Relaxed structures from a DFT study of C on B's site next to a vacancy of N in BN (F-43m)

They can include metastable forms and reference structures, such as a clean host or a free molecule. Learned potentials proposed many of the starting structures, and made any amorphous part.

A periodic cell (B127CN127, charge +2), relaxed in r2SCAN:
255
Lattice="-7.2192 7.2192 7.2192 7.2192 -7.2192 7.2192 7.2192 7.2192 -7.2192" pbc="T T T"
B 7.216 5.418 -5.417
B 5.418 7.226 -5.411
N 8.117 4.512 -4.512
N 6.315 6.32 -4.514
N 4.514 8.128 -4.509
B 7.215 3.619 -3.614
B 10.822 3.61 -3.603
B 5.412 5.418 -3.613
B 3.609 7.222 -3.607
N 8.121 2.707 -2.707
N 6.316 4.512 -2.711
N 4.511 6.318 -2.708
N 2.706 8.123 -2.706
B 10.851 1.831 -1.785
B 5.418 3.608 -1.814
B 9.026 3.621 -1.802
B 3.611 5.413 -1.81
B 7.219 5.417 -1.807
B 5.411 7.217 -1.804
B 3.601 9.019 -1.799
N 0.903 0.904 -0.903
N 11.734 0.911 -0.898
N 2.712 2.703 -0.909
N 6.324 2.693 -0.918
N 9.932 2.715 -0.897
N 0.904 4.514 -0.903
N 4.516 4.507 -0.909
N 8.123 4.513 -0.903
N 2.706 6.315 -0.903
N 6.315 6.316 -0.903
N 4.504 8.119 -0.897
N 2.7 9.922 -0.897
B 0.002 0.003 0
B 7.225 -0.006 0.01
B 10.848 0.024 0.02
B 1.81 1.8 -0.008
B 5.421 1.798 -0.01
B 9.043 1.831 0.023
B 0.006 3.616 0
B 3.619 3.601 -0.014
B 7.225 3.61 -0.006
B 1.807 5.412 -0.011
B 5.419 5.409 -0.008
B 3.603 7.214 0
B 7.216 7.217 0
B 1.795 9.021 0.002
B 5.403 9.014 0.009
B 3.595 10.82 0.01
B 1.799 12.632 0.001
N 0.901 -0.901 0.901
N 8.119 -0.9 0.901
N 11.727 -0.896 0.899
N -0.9 0.908 0.905
N 2.712 0.899 0.895
N 6.323 0.896 0.893
N 9.93 0.911 0.906
N 0.907 2.709 0.902
N 4.519 2.7 0.892
N 8.126 2.708 0.901
N -0.895 4.528 0.917
N 2.712 4.507 0.895
N 6.32 4.507 0.895
N 0.902 6.317 0.903
N 4.51 6.313 0.902
N 2.691 8.115 0.917
N 6.311 8.119 0.905
N 0.894 9.919 0.91
N 4.501 9.919 0.91
N 2.7 11.726 0.907
B 3.601 -1.81 1.81
B 7.215 -1.806 1.813
B 10.823 -1.798 1.803
B 1.805 -0.002 1.802
B 5.416 -0.004 1.805
B 9.025 0.005 1.813
B 0.004 1.805 1.807
B 3.618 1.795 1.794
B 7.223 1.803 1.805
B 10.837 1.816 1.815
B -1.798 3.62 1.812
B 1.824 3.587 1.779
B 5.425 3.601 1.794
B 9.029 3.618 1.81
B 0.014 5.426 1.8
B 3.632 5.395 1.779
B 7.221 5.414 1.802
B 1.793 7.205 1.8
B 5.414 7.215 1.807
B -0.028 9.036 1.794
B 3.599 9.017 1.812
B 1.795 10.828 1.809
N 8.118 -2.706 2.706
N 2.706 -0.903 2.706
N 6.315 -0.904 2.706
N 9.925 -0.899 2.706
N 0.904 0.904 2.706
N 4.514 0.9 2.702
N 8.123 0.904 2.706
N -0.896 2.717 2.714
N 2.711 2.704 2.7
N 6.319 2.705 2.702
N 9.931 2.715 2.711
N -2.693 4.528 2.715
N 0.906 4.526 2.717
N 4.515 4.508 2.7
N 8.122 4.514 2.706
N 2.693 6.313 2.717
N 6.315 6.315 2.706
N -0.868 6.357 2.742
N 0.863 8.088 2.742
N 4.502 8.115 2.714
N -0.909 9.93 2.701
N 2.691 9.912 2.715
B 1.922 5.297 3.473
B 7.216 -3.609 3.612
B 1.802 -1.802 3.61
B 5.411 -1.806 3.612
B 9.023 -1.803 3.61
B -0.001 0 3.609
B 3.609 -0.002 3.607
B 7.219 0.001 3.61
B -1.803 1.805 3.614
B 1.806 1.797 3.606
B 5.418 1.802 3.603
B 9.025 1.808 3.612
B -3.61 3.616 3.616
B 0.006 3.6 3.616
B 3.629 3.59 3.587
B 7.221 3.61 3.607
B -1.81 5.426 3.624
B 5.422 5.413 3.606
C -0.012 7.232 3.598
B 3.619 7.213 3.616
B -1.816 9.036 3.582
B 1.793 9.029 3.624
B 5.414 9.022 3.614
N 4.51 -4.511 4.517
N 8.121 -4.511 4.511
N 2.706 -2.706 4.514
N 6.315 -2.706 4.513
N 9.927 -2.708 4.509
N 0.901 -0.901 4.511
N 4.511 -0.901 4.511
N 8.121 -0.901 4.511
N -0.904 0.904 4.514
N 2.706 0.904 4.509
N 6.315 0.904 4.509
N -2.709 2.709 4.517
N 0.9 2.709 4.51
N 4.508 2.711 4.506
N 8.12 2.709 4.511
N -4.513 4.514 4.514
N -0.894 4.526 4.516
N 2.686 4.533 4.505
N 6.315 4.514 4.509
N -2.707 6.317 4.512
N 4.51 6.319 4.51
N -0.868 8.087 4.473
N 2.693 8.113 4.516
N -2.7 9.919 4.504
B 7.221 -5.411 5.416
B 5.419 -3.601 5.42
B 9.026 -3.611 5.41
B 3.611 -1.8 5.417
B 7.219 -1.802 5.412
B 1.803 0 5.414
B 5.412 0.004 5.411
B 9.021 0 5.412
B -0.005 1.797 5.416
B 3.604 1.807 5.408
B 7.216 1.808 5.411
B -1.831 3.587 5.434
B 1.794 3.604 5.404
B 5.412 3.615 5.408
B 9.019 3.609 5.416
B -3.621 5.412 5.417
B 3.615 5.426 5.404
B 7.219 5.416 5.414
B -1.81 7.205 5.403
B 5.422 7.224 5.416
B -3.608 9.021 5.405
B 0.014 9.029 5.403
B -0.137 5.297 5.533
B 1.922 7.356 5.532
N 6.32 -4.504 6.322
N 4.516 -2.7 6.322
N 2.708 -0.899 6.318
N 6.316 -0.898 6.317
N 0.899 0.904 6.316
N 4.507 0.909 6.313
N 8.117 0.903 6.317
N -0.911 2.704 6.321
N 2.697 2.719 6.307
N 6.31 2.712 6.313
N -2.715 4.507 6.323
N 0.895 4.533 6.296
N 4.501 4.522 6.307
N 8.118 4.511 6.318
N -4.513 6.315 6.316
N -0.894 6.313 6.303
N 2.686 6.325 6.296
N 6.315 6.321 6.316
N -2.693 8.115 6.301
N 0.906 8.113 6.303
B 5.425 -5.403 7.228
B 3.619 -3.595 7.229
B 1.806 -1.8 7.221
B 5.418 -1.795 7.221
B 3.606 0.008 7.217
B 7.215 0.005 7.21
B 1.798 1.807 7.214
B 5.404 1.815 7.209
B -0.024 3.59 7.239
B 3.601 3.618 7.211
B 7.211 3.613 7.217
B -1.831 5.395 7.242
B 1.794 5.426 7.225
B 5.412 5.421 7.214
B -3.61 7.214 7.213
N 4.519 -4.501 8.129
N 2.712 -2.7 8.126
N 0.901 -0.901 8.121
N 4.519 -0.894 8.129
N 2.703 0.909 8.117
N 6.311 0.909 8.119
N 0.896 2.711 8.118
N 4.503 2.716 8.113
N -0.911 4.508 8.125
N 2.697 4.522 8.111
N 6.31 4.516 8.117
N -2.709 6.313 8.12
B 3.611 -1.795 9.028
B 1.801 0.004 9.022
B 5.403 0.028 9.013
B -0.007 1.802 9.028
B 3.598 1.815 9.014
B -1.817 3.601 9.035
B 1.798 3.615 9.023
B 5.404 3.621 9.014
N 2.707 -0.898 9.926
N 0.899 0.904 9.925
N 4.509 0.909 9.921
N -0.909 2.705 9.929
N 2.703 2.712 9.92
N -2.715 4.507 9.93
N 4.507 4.516 9.92
B 1.802 -1.802 10.829
B 0 0.001 10.829
B 3.6 0.005 10.825
B 1.801 1.808 10.826
B 3.606 3.613 10.821
N 0.901 -0.901 11.731
N -0.904 0.904 11.733
N 2.707 0.903 11.727
B 1.802 0 12.632

A periodic cell (B127CN127, charge +2), relaxed in HSE06:
255
Lattice="-7.1926 7.1926 7.1926 7.1926 -7.1926 7.1926 7.1926 7.1926 -7.1926" pbc="T T T"
B 5.396 7.191 -5.397
N 4.497 4.498 -4.493
N 6.298 6.29 -4.498
N 4.498 8.092 -4.494
B 3.6 3.599 -3.594
B 5.4 5.393 -3.597
B 3.604 7.197 -3.594
N 4.495 2.697 -2.697
N 2.702 4.501 -2.692
N 6.298 4.493 -2.7
N 4.501 6.302 -2.688
N 2.711 8.099 -2.682
B 3.594 1.801 -1.8
B 7.188 1.793 -1.794
B 10.786 1.795 -1.789
B 1.804 3.602 -1.793
B 5.396 3.594 -1.799
B 8.994 3.591 -1.798
B 3.604 5.397 -1.794
B 7.2 5.386 -1.806
B 1.806 7.2 -1.791
B 5.418 7.184 -1.806
B 3.607 9.005 -1.801
N 4.493 0.899 -0.9
N 8.088 0.895 -0.896
N 11.685 0.898 -0.899
N 2.697 2.699 -0.899
N 6.294 2.696 -0.9
N 9.89 2.695 -0.899
N 0.905 4.501 -0.895
N 4.498 4.496 -0.898
N 8.095 4.493 -0.904
N 2.711 6.308 -0.891
N 6.297 6.292 -0.903
N 0.907 8.099 -0.892
N 4.534 8.129 -0.861
N 2.709 9.893 -0.89
B 3.594 0.009 -0.003
B 7.19 0.001 0.005
B 10.787 -0.002 0.003
B 1.797 1.801 -0.001
B 5.394 1.799 0.001
B 8.989 1.797 0.003
B 0.002 3.598 0.003
B 3.597 3.595 0.001
B 7.194 3.594 -0.002
B 1.803 5.396 0.006
B 5.397 5.387 -0.003
B -0.001 7.195 0.005
B 3.607 7.189 0.014
B 1.787 8.997 0.007
N 4.496 -0.9 0.898
N 8.092 -0.9 0.904
N 11.688 -0.899 0.899
N -0.899 0.898 0.898
N 2.697 0.898 0.897
N 6.294 0.899 0.902
N 9.89 0.899 0.901
N 0.899 2.697 0.899
N 4.495 2.697 0.899
N 8.091 2.697 0.899
N -0.899 4.495 0.901
N 2.697 4.495 0.902
N 6.293 4.496 0.896
N 0.899 6.293 0.904
N 4.494 6.295 0.9
N -0.899 8.091 0.902
N 2.709 8.101 0.903
N 0.899 9.889 0.898
B 7.217 -1.776 1.817
B 10.792 -1.796 1.801
B 1.802 -0.001 1.794
B 5.397 0.009 1.801
B 8.997 0.005 1.804
B 0.001 1.796 1.796
B 3.596 1.799 1.798
B 7.195 1.801 1.8
B 10.79 1.799 1.797
B 1.796 3.592 1.801
B 5.393 3.595 1.797
B 8.988 3.599 1.795
B -0.006 5.388 1.804
B 3.592 5.385 1.802
B 7.188 5.397 1.79
B 1.775 7.168 1.817
B 5.38 7.189 1.787
B -0.009 8.988 1.801
B -1.799 10.789 1.798
B 1.791 10.779 1.789
B 0 12.583 1.794
B 3.477 8.853 1.917
N 8.097 -2.692 2.703
N 2.705 -0.909 2.689
N 6.299 -0.896 2.702
N 9.895 -0.894 2.703
N 0.902 0.894 2.695
N 4.497 0.898 2.697
N 8.097 0.903 2.703
N -0.9 2.694 2.698
N 2.695 2.695 2.7
N 6.293 2.699 2.697
N 9.89 2.7 2.698
N 0.894 4.49 2.703
N 4.492 4.495 2.697
N 8.086 4.501 2.692
N -0.903 6.287 2.703
N 2.691 6.288 2.703
N 6.286 6.308 2.683
N 0.895 8.085 2.702
N 4.491 8.101 2.686
N -0.899 9.887 2.697
N 2.717 9.884 2.677
N 0.908 11.679 2.689
B 7.217 -3.578 3.619
B 1.805 -1.805 3.59
B 5.415 -1.779 3.616
B 9.003 -1.789 3.606
B 0.008 -0.008 3.588
B 3.601 -0.001 3.593
B 7.202 0.01 3.605
B -1.795 1.795 3.589
B 1.799 1.792 3.595
B 5.395 1.801 3.597
B 8.996 1.804 3.598
B -0.005 3.588 3.599
B 3.593 3.592 3.599
B 7.187 3.602 3.59
B -1.805 5.389 3.598
B 1.788 5.382 3.606
B 5.388 5.396 3.591
B -0.011 7.183 3.605
B 3.577 7.168 3.619
B -1.801 8.989 3.598
B 1.778 8.97 3.616
B 0 10.784 3.593
N 4.496 -4.496 4.495
N 8.092 -4.491 4.495
N 2.705 -2.706 4.486
N 6.299 -2.693 4.499
N 0.906 -0.906 4.489
N 4.5 -0.902 4.493
N 8.1 -0.892 4.503
N -0.895 0.895 4.494
N 2.7 0.894 4.492
N 6.297 0.902 4.499
N -2.698 2.698 4.497
N 0.89 2.691 4.504
N 4.495 2.697 4.495
N 8.092 2.702 4.495
N -0.907 4.481 4.51
N 2.691 4.49 4.501
N 6.289 4.501 4.49
N -2.702 6.293 4.495
N 0.891 6.285 4.503
N 4.49 6.293 4.495
N -0.903 8.087 4.499
N 2.692 8.085 4.499
N 0.902 9.885 4.493
B 7.19 -5.39 5.396
B 5.397 -3.594 5.404
B 3.601 -1.802 5.394
B 7.202 -1.789 5.405
B 1.807 -0.008 5.386
B 5.399 0.004 5.399
B 0.008 1.774 5.386
B 3.598 1.796 5.393
B 7.191 1.803 5.397
B -1.813 3.585 5.391
B 1.795 3.588 5.399
B 5.391 3.598 5.392
B 8.968 3.615 5.37
B -3.615 5.417 5.37
B -0.008 5.386 5.402
B 3.59 5.388 5.4
B 7.182 5.403 5.385
B -1.803 7.193 5.397
B 1.789 7.183 5.405
B 5.389 7.195 5.396
N 8.088 -6.29 6.289
N 6.294 -4.493 6.294
N 4.497 -2.698 6.293
N 2.7 -0.902 6.289
N 6.297 -0.896 6.297
N 0.9 0.895 6.289
N 4.497 0.898 6.293
N -0.937 2.658 6.332
N 2.696 2.694 6.294
N 6.293 2.7 6.293
N -2.701 4.483 6.303
N 0.884 4.481 6.301
N 4.493 4.495 6.294
N 8.088 4.5 6.287
N -4.5 6.297 6.287
N -0.906 6.285 6.301
N 2.691 6.287 6.297
N 6.29 6.297 6.289
B -3.716 3.715 7.056
B 7.188 -7.189 7.188
B 5.394 -5.394 7.194
B 3.596 -3.596 7.194
B 1.799 -1.799 7.187
B 5.395 -1.797 7.196
B 0.008 -0.009 7.169
B 3.598 -0.002 7.191
C -1.789 1.788 7.183
B 1.806 1.795 7.19
B 5.393 1.799 7.193
B 0.003 3.585 7.207
B 3.597 3.595 7.194
B 7.183 3.599 7.19
B -5.414 5.414 7.172
B -1.805 5.405 7.199
B 1.797 5.389 7.199
B 5.391 5.395 7.191
N 4.495 -4.495 8.092
N 2.695 -2.695 8.09
N 0.89 -0.891 8.086
N 4.495 -0.899 8.092
N -0.937 0.937 8.053
N 2.696 0.9 8.089
N 0.897 2.698 8.093
N 4.495 2.697 8.092
N -4.476 4.475 8.086
N -0.909 4.483 8.096
N 2.697 4.495 8.095
N 6.294 4.495 8.09
N -6.291 6.29 8.087
B 5.393 -3.598 8.99
B 3.593 -1.796 8.987
B 1.795 0.004 8.983
B 5.391 -0.002 8.993
B 0.003 1.812 8.98
B 3.597 1.799 8.99
B 1.807 3.6 8.994
B -3.587 5.401 8.981
B -1.661 3.715 9.11
N 4.492 -2.698 9.89
N 2.691 -0.894 9.885
N 0.884 0.907 9.875
N 4.493 0.899 9.89
N -0.909 2.701 9.878
N 2.697 2.7 9.89
N -2.692 4.475 9.87
B 3.592 -3.593 10.779
B 1.788 -1.789 10.777
B -0.008 0.007 10.781
B 3.59 0.005 10.782
B -1.805 1.805 10.8
B 1.797 1.804 10.784
B -3.587 3.587 10.796
N 2.691 -2.692 11.682
N 0.891 -0.892 11.679
N -0.906 0.906 11.68
N 2.691 0.903 11.682
B 1.789 0.01 12.578

A periodic cell (B127CN127, charge +1, net moment 1 μB), relaxed in r2SCAN:
255
Lattice="-7.2192 7.2192 7.2192 7.2192 -7.2192 7.2192 7.2192 7.2192 -7.2192" pbc="T T T"
N 4.511 4.512 -4.512
N 8.12 4.512 -4.512
N 6.317 6.314 -4.515
N 4.512 8.122 -4.511
B 3.61 3.611 -3.608
B 5.417 5.41 -3.614
B 3.614 7.222 -3.608
N 4.51 2.707 -2.707
N 8.119 2.705 -2.705
N 2.708 4.516 -2.705
N 6.317 4.508 -2.709
N 4.517 6.316 -2.707
N 2.721 8.128 -2.691
B 3.606 1.806 -1.806
B 7.215 1.802 -1.801
B 10.827 1.805 -1.801
B 1.804 3.614 -1.804
B 5.414 3.607 -1.805
B 9.024 3.607 -1.803
B 3.614 5.416 -1.802
B 7.226 5.403 -1.812
B 1.81 7.226 -1.797
B 5.439 7.197 -1.827
B 3.623 9.039 -1.798
B 1.803 10.838 -1.804
N 4.509 0.902 -0.902
N 8.118 0.899 -0.9
N 11.728 0.903 -0.902
N 2.705 2.709 -0.904
N 6.315 2.706 -0.901
N 9.926 2.706 -0.901
N 0.906 4.518 -0.901
N 4.512 4.513 -0.902
N 8.123 4.508 -0.903
N 2.721 6.333 -0.896
N 6.325 6.307 -0.911
N 0.908 8.128 -0.896
N 4.567 8.129 -0.894
N 2.731 9.927 -0.873
N 0.902 11.733 -0.902
B 3.608 0.003 0
B 7.215 -0.002 0.004
B 10.826 -0.001 0.002
B 1.803 1.807 -0.001
B 5.413 1.805 0.001
B 9.022 1.803 0.002
B 0.001 3.612 0.002
B 3.609 3.609 0.001
B 7.219 3.607 0
B 1.809 5.42 0.005
B 5.417 5.408 -0.003
B 0.001 7.223 0.004
B 3.623 7.226 0.015
B 1.806 9.031 0.007
N 0.9 -0.9 0.901
N 4.509 -0.903 0.905
N 11.729 -0.902 0.903
N 2.706 0.903 0.901
N 6.316 0.902 0.905
N 9.924 0.901 0.904
N 0.902 2.709 0.903
N 4.511 2.708 0.903
N 8.121 2.707 0.904
N -0.901 4.514 0.904
N 2.707 4.515 0.904
N 6.316 4.513 0.902
N 0.908 6.323 0.906
N 4.513 6.321 0.901
N -0.903 8.122 0.905
N 2.731 8.15 0.903
N 0.902 9.929 0.905
B 3.605 -1.795 1.809
B 7.218 -1.803 1.814
B 10.829 -1.804 1.806
B 1.805 0.002 1.802
B 5.414 0.003 1.807
B 9.023 0.001 1.809
B 12.633 -0.001 1.802
B 0 1.805 1.802
B 3.61 1.805 1.804
B 7.22 1.806 1.808
B 10.828 1.805 1.805
B -1.806 3.61 1.805
B 1.803 3.609 1.806
B 5.414 3.609 1.806
B 9.022 3.611 1.805
B -0.001 5.414 1.809
B 3.607 5.412 1.807
B 7.216 5.416 1.8
B -1.807 7.218 1.808
B 1.803 7.22 1.814
B 5.399 7.226 1.792
B -0.004 9.024 1.807
B 1.794 10.833 1.809
B -0.002 12.633 1.802
B 3.562 9.028 1.852
N 4.503 -2.703 2.711
N 8.118 -2.707 2.708
N 2.707 -0.901 2.707
N 6.316 -0.903 2.71
N 9.927 -0.9 2.712
N 0.904 0.901 2.704
N 4.513 0.903 2.708
N 8.125 0.904 2.713
N -0.903 2.706 2.708
N 2.707 2.707 2.707
N 6.318 2.709 2.709
N 9.926 2.709 2.71
N -2.709 4.511 2.71
N 0.9 4.511 2.712
N 4.51 4.515 2.707
N 8.119 4.516 2.707
N -0.905 6.313 2.713
N 2.706 6.32 2.708
N 6.31 6.333 2.693
N -2.709 8.12 2.709
N 0.902 8.122 2.71
N 4.511 8.15 2.683
N -0.904 9.925 2.708
N 2.703 9.935 2.711
B 3.605 -3.605 3.62
B 7.218 -3.6 3.611
B 1.806 -1.806 3.608
B 5.417 -1.794 3.62
B 9.026 -1.8 3.615
B 0.007 -0.008 3.599
B 3.612 0.002 3.609
B 7.223 0.004 3.615
B -1.802 1.802 3.603
B 1.809 1.801 3.605
B 5.415 1.807 3.611
B 9.028 1.809 3.615
B -0.003 3.605 3.612
B 3.608 3.609 3.611
B 7.218 3.614 3.61
B -1.81 5.409 3.615
B 1.8 5.412 3.615
B 5.409 5.42 3.605
B -0.005 7.215 3.615
B 3.6 7.22 3.611
B -1.807 9.022 3.611
B 1.794 9.021 3.62
B -0.002 10.826 3.609
N 4.509 -4.51 4.512
N 2.707 -2.707 4.514
N 6.316 -2.705 4.512
N 0.906 -0.907 4.508
N 4.513 -0.9 4.515
N 8.126 -0.897 4.517
N -0.894 0.894 4.502
N 2.71 0.901 4.51
N 6.319 0.905 4.515
N -2.706 2.706 4.516
N 0.902 2.702 4.512
N 4.512 2.709 4.512
N 8.127 2.71 4.519
N -4.513 4.512 4.516
N -0.909 4.498 4.528
N 2.703 4.511 4.515
N 6.315 4.518 4.508
N -2.711 6.311 4.519
N 0.897 6.312 4.517
N 4.508 6.323 4.506
N -0.905 8.119 4.515
N 2.704 8.122 4.512
B 7.215 -5.411 5.413
B 5.414 -3.608 5.418
B 3.612 -1.805 5.417
B 7.223 -1.8 5.419
B 1.815 -0.008 5.407
B 5.417 0.003 5.418
B 0.022 1.78 5.393
B 3.612 1.805 5.414
B 7.22 1.808 5.418
B -1.82 3.596 5.421
B 1.803 3.605 5.417
B 5.413 3.612 5.413
B -3.619 5.416 5.416
B -0.008 5.409 5.422
B 3.605 5.414 5.415
B 7.214 5.419 5.411
B -1.809 7.218 5.418
B 1.799 7.215 5.419
B 5.41 7.223 5.413
N 8.118 -6.314 6.314
N 6.316 -4.51 6.317
N 4.513 -2.707 6.318
N 2.71 -0.905 6.316
N 6.319 -0.9 6.32
N 0.912 0.894 6.308
N 4.513 0.903 6.318
N -0.911 2.651 6.325
N 2.706 2.706 6.317
N 6.317 2.71 6.317
N -2.708 4.488 6.346
N 0.886 4.498 6.323
N 4.51 4.514 6.316
N -4.515 6.316 6.317
N -0.909 6.31 6.323
N 2.701 6.313 6.319
N 6.314 6.319 6.314
C -1.723 1.722 7.137
B 7.215 -7.216 7.217
B 5.413 -5.413 7.22
B 3.61 -3.61 7.22
B 1.809 -1.809 7.216
B 5.415 -1.804 7.221
B 0.021 -0.022 7.195
B 3.612 -0.001 7.219
B 1.811 1.802 7.216
B 5.414 1.806 7.22
B -0.007 3.596 7.234
B 3.609 3.61 7.22
B 7.216 3.611 7.22
B -3.657 3.657 7.223
B -5.425 5.425 7.216
B -1.812 5.413 7.226
B 1.799 5.409 7.224
B 5.412 5.416 7.218
N 6.315 -6.316 8.121
N 4.511 -4.512 8.123
N 2.707 -2.707 8.122
N 0.902 -0.903 8.117
N 4.512 -0.902 8.123
N -0.911 0.91 8.066
N 2.706 0.903 8.121
N 0.898 2.706 8.121
N 4.511 2.708 8.122
N -4.517 4.516 8.131
N -0.932 4.488 8.122
N 2.704 4.511 8.123
N 6.315 4.512 8.12
N 0.895 6.311 8.125
B 3.608 -1.804 9.024
B 1.803 0.002 9.02
B -0.007 1.82 9.011
B 3.609 1.805 9.025
B 1.807 3.612 9.027
B 5.413 3.609 9.024
B -1.809 3.657 9.071
N 2.703 -0.9 9.926
N 0.886 0.908 9.912
N -0.932 2.708 9.903
N 2.704 2.709 9.926
B 3.607 -3.607 10.827
B 1.8 -1.8 10.826
B -0.008 0.007 10.823
B 3.605 0.001 10.829
B -1.812 1.811 10.828
B 1.799 1.809 10.824
N 0.897 -0.897 11.726
N -0.909 0.908 11.725
N 2.701 0.904 11.728
N 0.895 2.71 11.726
B 1.799 0.004 12.63
